Relaxed point defects in Ba3ScSb3 (Cmce)

Each is one defect in a periodic cell, named by the atoms that it adds and removes. Nearby atoms may have rearranged, and its site needn't be the most stable one. Unless it was free, the lattice is the bulk crystal's, which may come from another functional.

One interstitial H atom (Ba24HSb24Sc8, charge +1), loosely relaxed in HSE06:
57
Lattice="10.7247 -3.6965 0 0 -14.7859 0 0 -7.393 -14.2791" pbc="T T T"
Sc 8.93 -22.191 -14.271
Sb 0.034 -16.885 -12.826
Sb 0.054 -9.495 -12.83
Sb 3.457 -20.013 -12.583
Sb 7.338 -16.296 -12.556
Sb 7.327 -23.696 -12.543
Sb 3.465 -12.603 -12.546
Ba 6.953 -19.846 -12.394
Ba 3.84 -16.157 -12.399
Ba 6.961 -12.461 -12.39
Ba 3.846 -8.775 -12.399
Ba 0.025 -20.921 -12.069
Ba 0.039 -13.528 -12.057
Ba 0.003 -17.183 -9.378
Ba 10.716 -13.513 -9.378
Ba 3.801 -19.788 -9.135
Ba 6.937 -16.138 -9.049
Ba 3.837 -12.441 -9.034
Ba 6.955 -8.712 -9.049
Sb 7.294 -19.959 -8.859
Sb 3.437 -16.262 -8.892
Sb 7.319 -12.582 -8.873
Sb 3.467 -8.799 -8.81
Sb 0.028 -13.14 -8.587
Sb 10.712 -9.435 -8.581
Sc 8.936 -18.462 -7.156
Sc 1.829 -14.779 -7.152
Sc 1.736 -7.404 -7.185
Sc 8.891 -11.076 -7.135
Sb 0.027 -16.42 -5.708
Sb 0.005 -8.979 -5.662
Sb 3.586 -5.939 -5.5
Sb 7.341 -16.983 -5.4
Sb 3.448 -13.314 -5.402
Sb 7.289 -9.566 -5.407
Ba 3.875 -17.05 -5.279
Ba 6.946 -13.438 -5.23
Ba 3.798 -9.81 -5.225
Ba 7.1 -6.013 -5.201
Ba 0.02 -12.36 -4.899
Ba 10.674 -8.674 -4.907
H 2.743 -4.948 -4.344
Ba 0.006 -8.679 -2.181
Ba 0.055 -1.274 -2.222
Ba 6.959 -17.127 -1.886
Ba 3.837 -13.457 -1.883
Ba 6.931 -9.747 -1.88
Ba 3.888 -6.062 -1.823
Sb 3.466 -2.24 -1.77
Sb 7.324 -13.295 -1.726
Sb 3.441 -9.585 -1.743
Sb 7.356 -5.892 -1.728
Sb 0.046 -5.324 -1.468
Sb 0.021 -12.714 -1.449
Sc 1.843 -11.102 -0.011
Sc 8.954 -7.41 -0.005
Sc 1.859 -3.715 -0.012

One interstitial H atom (Ba24HSb24Sc8, atomic moments summing to 0.5 μB), relaxed in HSE06:
57
Lattice="10.7247 -3.6965 0 0 -14.7859 0 0 -7.393 -14.2791" pbc="T T T"
Sb 0.01 -16.851 -12.841
Sb 0.007 -9.488 -12.819
Sb 3.427 -19.977 -12.553
Sb 7.323 -23.677 -12.538
Sb 7.312 -16.288 -12.549
Sb 3.429 -12.587 -12.545
Ba 6.922 -19.836 -12.384
Ba 3.82 -16.149 -12.382
Ba 6.931 -12.445 -12.374
Ba 3.826 -8.75 -12.387
Ba 0.024 -20.923 -12.121
Ba 0.008 -13.504 -12.062
Ba 10.723 -20.907 -9.394
Ba 0.007 -9.807 -9.357
Ba 3.821 -19.866 -9.039
Ba 6.923 -16.155 -9.036
Ba 3.8 -12.442 -9.034
Ba 6.897 -8.751 -9.024
Sb 7.311 -19.984 -8.867
Sb 3.429 -16.311 -8.87
Sb 7.285 -12.612 -8.864
Sb 3.415 -8.88 -8.88
Sb 10.603 -9.525 -8.682
Sb 0.015 -13.172 -8.591
H 1.77 -5.385 -7.34
Sc 8.926 -18.49 -7.138
Sc 1.826 -14.804 -7.141
Sc 8.881 -11.115 -7.124
Sc 1.817 -7.337 -7.144
Sb 0.015 -16.441 -5.706
Sb 0.01 -8.998 -5.693
Sb 7.324 -16.996 -5.394
Sb 3.428 -13.3 -5.404
Sb 7.307 -9.588 -5.392
Ba 3.809 -9.727 -5.252
Sb 3.491 -5.96 -5.329
Ba 3.831 -17.138 -5.23
Ba 6.92 -13.44 -5.227
Ba 6.96 -6.041 -5.233
Ba 0.037 -5.004 -4.962
Ba 0.014 -12.348 -4.924
Ba 0.002 -8.636 -2.23
Ba 0.007 -1.265 -2.243
Ba 6.927 -17.113 -1.879
Ba 3.813 -13.416 -1.889
Ba 6.913 -9.716 -1.895
Ba 3.826 -6.03 -1.845
Sb 7.307 -13.268 -1.724
Sb 3.424 -9.572 -1.738
Sb 7.313 -5.867 -1.72
Sb 3.433 -2.174 -1.726
Sb 0.007 -12.69 -1.465
Sb 0.01 -5.274 -1.486
Sc 8.915 -14.775 -0.002
Sc 1.825 -11.074 -0.01
Sc 8.913 -7.387 -0.005
Sc 1.827 -3.685 -0.004
